Relaxed structures from a DFT study of Al(NMe2)3 adsorbed on bare RuAl(110)

They can include metastable forms and reference structures, such as a clean host or a free molecule. Learned potentials proposed many of the starting structures, and made any amorphous part.

A slab (Al33C6H18N3Ru32), relaxed in r2SCAN+rVV10 with the first 32 atoms held:
92
Lattice="11.9071 0 0 -5.9535 8.4196 0 0 0 30" pbc="T T F"
Al 1.488 0 5
Al 4.465 0 5
Al 7.442 0 5
Al 10.419 0 5
Ru 0 2.105 5
Ru 2.977 2.105 5
Ru 5.954 2.105 5
Ru 8.93 2.105 5
Al -1.488 4.21 5
Al 1.488 4.21 5
Al 4.465 4.21 5
Al 7.442 4.21 5
Ru -2.977 6.315 5
Ru 0 6.315 5
Ru 2.977 6.315 5
Ru 5.954 6.315 5
Ru 0 0 7.105
Ru 2.977 0 7.105
Ru 5.954 0 7.105
Ru 8.93 0 7.105
Al -1.488 2.105 7.105
Al 1.488 2.105 7.105
Al 4.465 2.105 7.105
Al 7.442 2.105 7.105
Ru -2.977 4.21 7.105
Ru 0 4.21 7.105
Ru 2.977 4.21 7.105
Ru 5.954 4.21 7.105
Al -4.465 6.315 7.105
Al -1.488 6.315 7.105
Al 1.488 6.315 7.105
Al 4.465 6.315 7.105
Ru -0.005 2.116 9.184
Ru 2.979 2.117 9.182
Ru 5.959 2.106 9.184
Ru 8.927 2.108 9.185
Al -1.474 4.208 9.216
Al 4.454 4.206 9.217
Al 7.44 4.211 9.2
Ru -2.979 6.309 9.191
Ru 0 6.305 9.191
Ru 2.977 6.303 9.187
Ru 5.956 6.31 9.189
Al -4.465 8.416 9.2
Al -1.496 8.416 9.195
Al 1.49 8.417 9.175
Al 4.471 8.415 9.192
Al 1.487 4.205 9.269
Al 1.486 2.121 11.186
Al 4.464 2.079 11.232
Al 10.425 2.092 11.238
Al 1.496 6.272 11.225
Ru 5.993 0.007 11.264
Ru 8.899 0.013 11.268
Al 7.442 2.138 11.291
Ru -2.968 4.214 11.28
Ru 5.943 4.212 11.287
Al -1.493 6.345 11.26
Al 4.467 6.34 11.251
Al 7.439 6.303 11.296
Ru -2.983 8.407 11.317
Ru 5.954 8.405 11.315
Ru -0.053 4.217 11.505
Ru 3.034 4.205 11.497
H 0.155 0.518 13.241
H 2.847 0.55 13.261
Al 1.494 3.511 13.53
N 3.161 4.429 13.758
N -0.146 4.471 13.768
H 4.499 2.779 13.89
H -1.553 2.881 13.92
H 2.465 6.444 13.864
H 0.645 6.451 13.862
H 5.257 4.357 13.979
H -2.235 4.489 14.054
H 4.181 6.242 14.131
H -1.081 6.334 14.125
C 0.311 0.975 14.293
C 2.625 0.953 14.322
C 4.37 3.78 14.285
C -1.367 3.869 14.325
C -0.122 5.834 14.32
C 3.199 5.788 14.32
N 1.475 1.799 14.351
H -0.607 1.5 14.523
H 3.535 1.447 14.638
H 0.399 0.102 14.947
H 2.48 0.053 14.926
H 4.352 3.739 15.385
H -1.317 3.812 15.423
H 0.034 5.811 15.408
H 3.04 5.766 15.407

A slab (Al33C6H18N3Ru32), relaxed in r2SCAN+rVV10 with the first 32 atoms held:
92
Lattice="11.9071 0 0 -5.9535 8.4196 0 0 0 30" pbc="T T F"
Al 1.488 0 5
Al 4.465 0 5
Al 7.442 0 5
Al 10.419 0 5
Ru 0 2.105 5
Ru 2.977 2.105 5
Ru 5.954 2.105 5
Ru 8.93 2.105 5
Al -1.488 4.21 5
Al 1.488 4.21 5
Al 4.465 4.21 5
Al 7.442 4.21 5
Ru -2.977 6.315 5
Ru 0 6.315 5
Ru 2.977 6.315 5
Ru 5.954 6.315 5
Ru 0 0 7.105
Ru 2.977 0 7.105
Ru 5.954 0 7.105
Ru 8.93 0 7.105
Al -1.488 2.105 7.105
Al 1.488 2.105 7.105
Al 4.465 2.105 7.105
Al 7.442 2.105 7.105
Ru -2.977 4.21 7.105
Ru 0 4.21 7.105
Ru 2.977 4.21 7.105
Ru 5.954 4.21 7.105
Al -4.465 6.315 7.105
Al -1.488 6.315 7.105
Al 1.488 6.315 7.105
Al 4.465 6.315 7.105
Al 4.465 0.001 9.201
Ru 0 2.094 9.188
Ru 2.979 2.098 9.19
Ru 5.951 2.099 9.191
Ru 8.931 2.093 9.189
Al -1.488 4.206 9.174
Al 1.496 4.205 9.194
Al 4.463 4.205 9.201
Al 7.436 4.206 9.194
Ru -2.973 6.317 9.184
Ru -0.004 6.316 9.184
Ru 2.973 6.326 9.183
Ru 5.957 6.325 9.183
Al -4.479 8.416 9.217
Al 1.5 8.416 9.217
Al 4.466 8.414 9.269
Al 10.421 2.062 11.225
Al 1.493 6.298 11.232
Al 4.464 6.33 11.186
Al 7.438 6.291 11.236
Ru 2.965 0.002 11.285
Ru 5.962 0.004 11.285
Al 1.491 2.131 11.252
Al 4.462 2.093 11.295
Al 7.438 2.134 11.258
Ru -2.939 4.217 11.264
Ru -0.033 4.222 11.268
Ru 2.977 4.198 11.32
Ru 5.947 4.195 11.313
Al -1.49 6.347 11.29
Ru 0.054 -0.001 11.5
Ru 8.876 0.003 11.501
H 5.795 4.723 13.241
H 3.097 4.769 13.263
Al 4.466 7.721 13.529
N 8.757 0.227 13.762
N 0.159 0.254 13.763
H -0.624 2.238 13.853
H 9.465 2.239 13.878
H 1.464 6.998 13.895
H -4.388 7.083 13.91
H 6.661 0.157 13.982
H 2.249 0.271 14.039
H 7.744 2.045 14.129
H 1.1 2.114 14.12
C 0.14 1.618 14.313
C 8.722 1.586 14.325
C 3.325 5.166 14.324
C 5.639 5.184 14.292
C 1.594 7.999 14.289
C -4.572 8.071 14.315
N 4.477 6.01 14.351
H 6.559 5.71 14.518
H 2.417 5.663 14.647
H 3.471 4.265 14.927
H 5.553 4.314 14.95
H -0.019 1.598 15.401
H 8.872 1.56 15.415
H -4.616 8.016 15.413
H 1.611 7.961 15.389

A slab (Al33C6H18N3Ru32), relaxed in r2SCAN+rVV10 with the first 32 atoms held:
92
Lattice="11.9071 0 0 -5.9535 8.4196 0 0 0 30" pbc="T T F"
Al 1.488 0 5
Al 4.465 0 5
Al 7.442 0 5
Al 10.419 0 5
Ru 0 2.105 5
Ru 2.977 2.105 5
Ru 5.954 2.105 5
Ru 8.93 2.105 5
Al -1.488 4.21 5
Al 1.488 4.21 5
Al 4.465 4.21 5
Al 7.442 4.21 5
Ru -2.977 6.315 5
Ru 0 6.315 5
Ru 2.977 6.315 5
Ru 5.954 6.315 5
Ru 0 0 7.105
Ru 2.977 0 7.105
Ru 5.954 0 7.105
Ru 8.93 0 7.105
Al -1.488 2.105 7.105
Al 1.488 2.105 7.105
Al 4.465 2.105 7.105
Al 7.442 2.105 7.105
Ru -2.977 4.21 7.105
Ru 0 4.21 7.105
Ru 2.977 4.21 7.105
Ru 5.954 4.21 7.105
Al -4.465 6.315 7.105
Al -1.488 6.315 7.105
Al 1.488 6.315 7.105
Al 4.465 6.315 7.105
Al 1.483 0.005 9.2
Al 4.464 0.003 9.177
Al 7.449 0.004 9.2
Al 10.418 0.003 9.188
Ru -0.002 2.111 9.187
Ru 2.975 2.116 9.193
Ru 5.956 2.115 9.194
Ru 8.933 2.112 9.188
Al -1.487 4.214 9.2
Al 1.499 4.213 9.214
Al 7.43 4.212 9.214
Ru -2.975 6.313 9.188
Ru -0.002 6.315 9.189
Ru 2.967 6.303 9.18
Ru 5.965 6.304 9.179
Al 4.466 4.21 9.258
Al 4.467 6.258 11.144
Al 4.461 2.154 11.231
Ru 8.966 0.009 11.305
Ru 11.875 0.009 11.302
Al -1.488 2.144 11.273
Al 1.478 2.069 11.261
Al 7.457 2.066 11.266
Ru 0.016 4.213 11.286
Ru 8.916 4.214 11.284
Al -4.472 6.346 11.259
Al -1.487 6.286 11.292
Al 1.493 6.352 11.261
Ru -2.943 8.412 11.277
Ru -0.037 8.415 11.271
Ru 2.911 4.211 11.495
Ru 6.022 4.205 11.501
H 5.374 8.025 13.352
H 3.568 8.065 13.367
Al 4.467 4.88 13.489
N 2.813 3.994 13.754
N 6.111 3.98 13.758
H 3.42 1.962 13.877
H 5.485 1.953 13.874
H 8.168 4.434 14.001
H 0.758 4.47 13.968
C 4.475 7.783 13.996
H 1.698 2.23 14.122
H 7.21 2.203 14.119
H 7.077 5.835 14.105
H 1.863 5.858 14.094
C 2.696 2.647 14.316
C 6.216 2.63 14.315
C 1.739 4.803 14.344
C 7.185 4.781 14.36
N 4.466 6.446 14.459
H 10.451 0.095 14.812
H 2.844 2.672 15.406
H 6.069 2.653 15.405
H 1.738 4.702 15.439
H 7.165 4.684 15.456
C 4.316 6.32 15.897
H 4.331 5.263 16.187
H 3.368 6.74 16.266
H 5.133 6.814 16.444

A slab (Al33C6H18N3Ru32), relaxed in r2SCAN+rVV10 with the first 32 atoms held:
92
Lattice="11.9071 0 0 -5.9535 8.4196 0 0 0 30" pbc="T T F"
Al 1.488 0 5
Al 4.465 0 5
Al 7.442 0 5
Al 10.419 0 5
Ru 0 2.105 5
Ru 2.977 2.105 5
Ru 5.954 2.105 5
Ru 8.93 2.105 5
Al -1.488 4.21 5
Al 1.488 4.21 5
Al 4.465 4.21 5
Al 7.442 4.21 5
Ru -2.977 6.315 5
Ru 0 6.315 5
Ru 2.977 6.315 5
Ru 5.954 6.315 5
Ru 0 0 7.105
Ru 2.977 0 7.105
Ru 5.954 0 7.105
Ru 8.93 0 7.105
Al -1.488 2.105 7.105
Al 1.488 2.105 7.105
Al 4.465 2.105 7.105
Al 7.442 2.105 7.105
Ru -2.977 4.21 7.105
Ru 0 4.21 7.105
Ru 2.977 4.21 7.105
Ru 5.954 4.21 7.105
Al -4.465 6.315 7.105
Al -1.488 6.315 7.105
Al 1.488 6.315 7.105
Al 4.465 6.315 7.105
Ru 0.005 2.119 9.187
Ru 2.981 2.105 9.185
Ru 5.95 2.112 9.185
Ru 8.924 2.114 9.183
Al 1.483 4.204 9.216
Al 4.459 4.21 9.201
Al 7.46 4.208 9.219
Ru -2.978 6.302 9.193
Ru 0 6.302 9.188
Ru 2.981 6.311 9.181
Ru 5.952 6.306 9.196
Al -4.474 8.416 9.199
Al -1.486 8.416 9.177
Al 1.486 8.418 9.183
Al 4.472 8.418 9.185
Al -1.49 4.205 9.262
Al -1.489 2.126 11.187
Al 1.493 2.077 11.247
Al 7.438 2.096 11.249
Al -1.487 6.271 11.228
Al 1.496 6.342 11.24
Ru 3.013 0.001 11.267
Ru 5.932 0.015 11.274
Al 4.462 2.135 11.291
Ru 2.968 4.216 11.299
Ru 5.962 4.215 11.279
Al -4.466 6.338 11.274
Al 4.457 6.3 11.292
Ru 2.972 8.415 11.263
Ru 5.927 8.407 11.313
Ru 0.068 4.21 11.479
Ru 8.891 4.206 11.514
H -0.224 0.67 13.315
Al -1.363 3.519 13.534
N 0.217 4.564 13.709
N 8.835 4.321 13.766
H -0.521 6.556 13.789
H 6.795 3.776 13.942
H 2.308 4.242 13.884
H -2.542 6.372 13.939
H 1.217 6.409 14.028
H 7.945 2.422 14.07
H 1.31 2.784 14.089
C 0.25 5.928 14.237
H -4.256 6.034 14.158
C 7.779 3.468 14.33
C 1.36 3.851 14.297
C 11.304 0.755 14.361
C -3.244 5.653 14.356
H 4.675 8.322 14.528
N -1.239 2.025 14.571
H 0.282 0.614 15.006
H 0.11 5.92 15.328
H 7.755 3.555 15.425
H 1.381 3.992 15.387
H -3.109 5.611 15.446
C 10.299 2.169 15.966
H -2.009 3.167 16.166
H 9.532 1.44 16.274
H -0.742 2.026 16.633

A slab (Al33C6H18N3Ru32), relaxed in r2SCAN+rVV10 with the first 32 atoms held:
92
Lattice="11.9071 0 0 -5.9535 8.4196 0 0 0 30" pbc="T T F"
Al 1.488 0 5
Al 4.465 0 5
Al 7.442 0 5
Al 10.419 0 5
Ru 0 2.105 5
Ru 2.977 2.105 5
Ru 5.954 2.105 5
Ru 8.93 2.105 5
Al -1.488 4.21 5
Al 1.488 4.21 5
Al 4.465 4.21 5
Al 7.442 4.21 5
Ru -2.977 6.315 5
Ru 0 6.315 5
Ru 2.977 6.315 5
Ru 5.954 6.315 5
Ru 0 0 7.105
Ru 2.977 0 7.105
Ru 5.954 0 7.105
Ru 8.93 0 7.105
Al -1.488 2.105 7.105
Al 1.488 2.105 7.105
Al 4.465 2.105 7.105
Al 7.442 2.105 7.105
Ru -2.977 4.21 7.105
Ru 0 4.21 7.105
Ru 2.977 4.21 7.105
Ru 5.954 4.21 7.105
Al -4.465 6.315 7.105
Al -1.488 6.315 7.105
Al 1.488 6.315 7.105
Al 4.465 6.315 7.105
Al 4.477 0.004 9.197
Ru -0.007 2.102 9.185
Ru 2.982 2.101 9.18
Ru 5.958 2.111 9.184
Ru 8.929 2.106 9.18
Al -1.492 4.212 9.178
Al 1.491 4.209 9.181
Al 4.466 4.203 9.204
Al 7.439 4.218 9.188
Ru -2.968 6.323 9.185
Ru -0.005 6.311 9.179
Ru 2.991 6.315 9.223
Ru 5.928 6.322 9.225
Al -4.481 8.416 9.206
Al 1.482 8.416 9.176
Al 4.474 8.418 9.242
Al 1.496 2.128 11.229
Al 10.402 2.083 11.243
Al -4.464 6.312 11.22
Al 1.474 6.301 11.244
Ru 2.984 0.003 11.271
Al 4.479 2.075 11.28
Al 7.454 2.115 11.266
Ru -2.95 4.22 11.269
Ru -0.028 4.22 11.261
Ru 2.955 4.157 11.29
Ru 5.968 4.16 11.303
Al -1.481 6.345 11.294
Ru 0.046 8.414 11.292
Ru 2.947 8.418 11.333
Al 4.474 6.306 11.409
Ru 0.07 0.058 11.478
H 3.045 4.475 13.305
H 5.538 4.266 13.364
Al 4.428 7.993 13.535
N 4.441 6.077 13.631
N 0.239 0.318 13.684
H 6.512 5.7 13.848
H -0.776 2.184 13.9
H 2.337 6.044 13.854
H -4.313 7.154 13.936
H 2.335 0.349 13.956
H 8.842 2.131 13.972
H 0.985 2.29 13.979
C 5.554 5.213 13.98
C 3.202 5.39 13.954
C 0.119 1.67 14.255
C -4.494 8.172 14.264
H 7.445 1.361 14.719
N 9.244 0.236 14.796
C 8.536 1.495 14.805
H 5.49 4.857 15.018
H 3.216 4.982 14.973
H 0.065 1.612 15.35
H -4.541 8.189 15.363
H 8.725 2.044 15.742
H 1.857 7.558 15.928
C 2.916 7.864 15.948
H 3.527 6.964 16.027
H 9.017 0.02 16.875

A slab (Al33C6H18N3Ru32), relaxed in rev-vdW-DF2 with the first 32 atoms held:
92
Lattice="11.9714 0 0 -5.9857 8.465 0 0 0 30.162" pbc="T T F"
Al 1.496 0 5.027
Al 4.489 0 5.027
Al 7.482 0 5.027
Al 10.475 0 5.027
Ru 0 2.116 5.027
Ru 2.993 2.116 5.027
Ru 5.986 2.116 5.027
Ru 8.978 2.116 5.027
Al -1.496 4.233 5.027
Al 1.496 4.233 5.027
Al 4.489 4.233 5.027
Al 7.482 4.233 5.027
Ru -2.993 6.349 5.027
Ru 0 6.349 5.027
Ru 2.993 6.349 5.027
Ru 5.986 6.349 5.027
Ru 0 0 7.143
Ru 2.993 0 7.143
Ru 5.986 0 7.143
Ru 8.978 0 7.143
Al -1.496 2.116 7.143
Al 1.496 2.116 7.143
Al 4.489 2.116 7.143
Al 7.482 2.116 7.143
Ru -2.993 4.233 7.143
Ru 0 4.233 7.143
Ru 2.993 4.233 7.143
Ru 5.986 4.233 7.143
Al -4.489 6.349 7.143
Al -1.496 6.349 7.143
Al 1.496 6.349 7.143
Al 4.489 6.349 7.143
Al 4.491 0.002 9.238
Ru -0.001 2.106 9.237
Ru 2.994 2.11 9.238
Ru 5.985 2.111 9.239
Ru 8.979 2.104 9.238
Al -1.497 4.231 9.215
Al 1.505 4.229 9.238
Al 4.487 4.229 9.242
Al 7.476 4.23 9.238
Ru -2.989 6.355 9.233
Ru -0.004 6.353 9.232
Ru 2.989 6.362 9.231
Ru 5.99 6.362 9.231
Al -4.51 8.463 9.26
Al 1.514 8.463 9.263
Al 4.49 8.46 9.324
Ru 2.983 0 11.32
Ru 5.991 0 11.325
Al 1.495 2.141 11.333
Al 7.483 2.141 11.338
Al 10.476 2.07 11.302
Ru -2.952 4.239 11.306
Ru -0.037 4.243 11.309
Al 1.501 6.325 11.31
Al 7.478 6.321 11.315
Al 4.491 6.354 11.251
Al 4.487 2.1 11.377
Ru 2.995 4.214 11.362
Ru 5.981 4.211 11.354
Al -1.498 6.379 11.373
Ru -5.926 8.46 11.559
Ru 2.936 8.462 11.558
H 3.125 4.78 13.323
H 5.844 4.755 13.303
Al 4.491 7.751 13.599
N 8.805 0.221 13.831
N 0.157 0.252 13.833
H 9.53 2.237 13.941
H -0.615 2.252 13.905
H 1.472 7.03 13.969
H -4.433 7.103 13.993
H 2.254 0.248 14.137
H 6.701 0.155 14.08
H 1.117 2.112 14.196
H 7.796 2.053 14.199
C 0.142 1.622 14.38
C 8.779 1.584 14.395
C 3.345 5.185 14.394
C 5.671 5.198 14.37
N 4.505 6.027 14.427
C 1.612 8.035 14.373
C -4.615 8.099 14.402
H 6.594 5.719 14.624
H 2.43 5.688 14.711
H 3.486 4.277 15.004
H 5.57 4.308 15.015
H -0.031 1.607 15.475
H 8.932 1.558 15.492
H -4.677 8.041 15.508
H 1.646 7.987 15.481

A slab (Al33C6H18N3Ru32), relaxed in vdW-DF2 with the first 32 atoms held:
92
Lattice="12.2309 0 0 -6.1155 8.6486 0 0 0 30.816" pbc="T T F"
Al 1.528 0 5.136
Al 4.586 0 5.136
Al 7.644 0 5.136
Al 10.702 0 5.136
Ru 0 2.162 5.136
Ru 3.058 2.162 5.136
Ru 6.116 2.162 5.136
Ru 9.173 2.162 5.136
Al -1.529 4.324 5.136
Al 1.529 4.324 5.136
Al 4.586 4.324 5.136
Al 7.644 4.324 5.136
Ru -3.058 6.487 5.136
Ru 0 6.487 5.136
Ru 3.058 6.487 5.136
Ru 6.116 6.487 5.136
Ru 0 0 7.298
Ru 3.058 0 7.298
Ru 6.116 0 7.298
Ru 9.173 0 7.298
Al -1.528 2.162 7.298
Al 1.529 2.162 7.298
Al 4.586 2.162 7.298
Al 7.644 2.162 7.298
Ru -3.058 4.324 7.298
Ru 0 4.324 7.298
Ru 3.058 4.324 7.298
Ru 6.116 4.324 7.298
Al -4.586 6.487 7.298
Al -1.528 6.487 7.298
Al 1.529 6.487 7.298
Al 4.586 6.487 7.298
Al 4.587 0 9.43
Ru 0 2.141 9.434
Ru 9.173 2.147 9.438
Ru 3.058 2.154 9.435
Ru 6.113 2.152 9.427
Al -1.526 4.323 9.416
Al 1.539 4.32 9.438
Al 4.579 4.322 9.43
Al 7.641 4.326 9.425
Ru -3.055 6.494 9.426
Ru -0.002 6.492 9.427
Ru 3.058 6.506 9.443
Ru 6.112 6.507 9.436
Al -4.612 8.645 9.466
Al 1.552 8.644 9.463
Al 4.581 8.644 9.539
Al 10.713 2.122 11.531
Al 1.533 6.468 11.548
Al 4.58 6.514 11.528
Ru 3.054 0.003 11.563
Ru 6.121 0 11.566
Al 4.596 2.141 11.612
Al 1.524 2.178 11.576
Al 7.635 2.196 11.566
Ru -3.03 4.336 11.553
Ru -0.026 4.332 11.558
Ru 3.08 4.289 11.606
Ru 6.114 4.317 11.556
Al -1.528 6.512 11.61
Al 7.646 6.464 11.556
Ru 9.105 0.01 11.85
Ru -6.075 8.64 11.836
H 3.459 4.696 13.753
Al 4.495 7.92 14.033
N 0.12 0.086 14.235
N 9.052 0.385 14.231
H 9.926 2.348 14.209
H -0.422 2.159 14.411
H 2.276 5.841 14.426
H -4.861 6.919 14.389
H -3.894 8.396 14.368
H 1.498 7.471 14.549
H 8.208 2.319 14.562
C 3.217 5.355 14.65
H 6.969 0.451 14.681
H 1.283 1.825 14.66
C 9.154 1.789 14.726
C -4.827 7.947 14.734
C 0.271 1.445 14.84
H 5.992 4.978 14.841
C 1.723 8.469 14.901
N 4.283 6.295 14.959
H 3.05 4.655 15.478
C 5.407 5.563 15.576
H 9.367 1.804 15.805
H -4.796 7.953 15.834
H 0.114 1.404 15.928
H 1.863 8.437 15.991
H 6.082 6.24 16.092
H 5.024 4.854 16.319
